Relaxed structures: Al0.125Ga0.875As/GaAs0.375P0.625 on GaAs(001)

Each layer is strained to the substrate's lattice, and an alloy is one quasirandom cell.

A superlattice of the two layers (Al4As35Ga44P13), relaxed in r2SCAN:
96
Lattice="7.9917 0 0 0 7.9917 0 0 0 33.1381" pbc="T T T"
Ga 7.98 4.035 0.72
Al 7.979 7.948 0.722
Ga 4.008 4.001 0.752
Ga 4.007 7.988 0.754
As 1.991 4.002 2.137
As 1.989 7.985 2.135
As 6.002 4.001 2.16
As 6.005 7.986 2.159
Ga 1.991 1.997 3.548
Al 6.001 1.996 3.557
Ga 2 5.994 3.558
Ga 5.994 5.993 3.569
As 0.001 1.998 4.969
As 3.995 1.999 4.955
As 0.004 5.994 4.972
As 3.994 5.993 4.971
Ga 0.004 0 6.38
Ga 3.994 0.003 6.375
Ga 0.004 3.995 6.38
Ga 3.994 3.993 6.375
As 2 0 7.786
As 5.994 0.001 7.785
As 2.001 3.995 7.785
As 5.993 3.995 7.784
Ga 1.999 1.999 9.192
Ga 5.994 1.999 9.196
Ga 2 5.992 9.19
Ga 5.994 5.992 9.194
As 0.004 1.996 10.602
As 3.993 1.998 10.602
As 0.005 5.995 10.602
As 3.992 5.994 10.601
Al 0.005 -0.001 12.01
Ga 0.006 3.996 12.008
Ga 3.991 3.998 12.008
Ga 3.991 7.991 12.011
As 1.998 0.002 13.43
As 5.995 0.005 13.404
As 2 3.994 13.431
As 5.993 3.991 13.405
Al 5.983 1.997 14.813
Ga 2 5.994 14.84
Ga 5.993 5.994 14.798
Ga 2.006 1.998 14.852
As 7.97 1.998 16.224
As 4.017 5.993 16.228
As 7.973 5.994 16.224
As 4.015 2 16.252
Ga 7.942 0.001 17.631
Ga 7.942 3.995 17.631
Ga 4.046 4.01 17.652
Ga 4.046 7.979 17.651
As 1.989 4.007 18.992
P 6.003 4.003 19.002
As 1.99 7.981 18.992
P 6.003 7.985 19.002
Ga 5.998 1.998 20.306
Ga 6.037 5.994 20.339
Ga 1.996 1.998 20.369
Ga 1.951 5.994 20.406
As 4.009 1.998 21.738
As 7.979 1.998 21.739
As 4.008 5.994 21.734
P 7.977 5.994 21.725
Ga 4.001 3.999 23.138
Ga 7.985 4.049 23.09
Ga 7.985 7.939 23.09
Ga 4.001 7.988 23.138
P 1.983 4.011 24.424
P 6.008 4.01 24.421
P 1.982 7.977 24.424
P 6.008 7.978 24.421
Ga 1.945 1.998 25.718
Ga 6.043 1.998 25.699
Ga 5.998 5.994 25.741
Ga 1.995 5.994 25.763
As 4.008 1.998 27.065
P 7.976 1.998 27.062
P 4.012 5.994 27.06
P 7.977 5.994 27.061
Ga 7.946 3.999 28.369
Ga 4.044 4.05 28.416
Ga 4.044 7.938 28.417
Ga 7.946 7.989 28.369
As 1.984 4.013 29.749
P 6.01 4.012 29.749
As 1.983 7.975 29.751
P 6.011 7.976 29.75
Ga 5.997 2 31.041
Ga 1.996 2 31.12
Ga 6.05 5.993 31.096
Ga 1.939 5.993 31.172
As 4.016 1.998 32.486
As 7.972 1.996 32.491
As 4.011 5.994 32.484
P 7.972 5.993 32.506
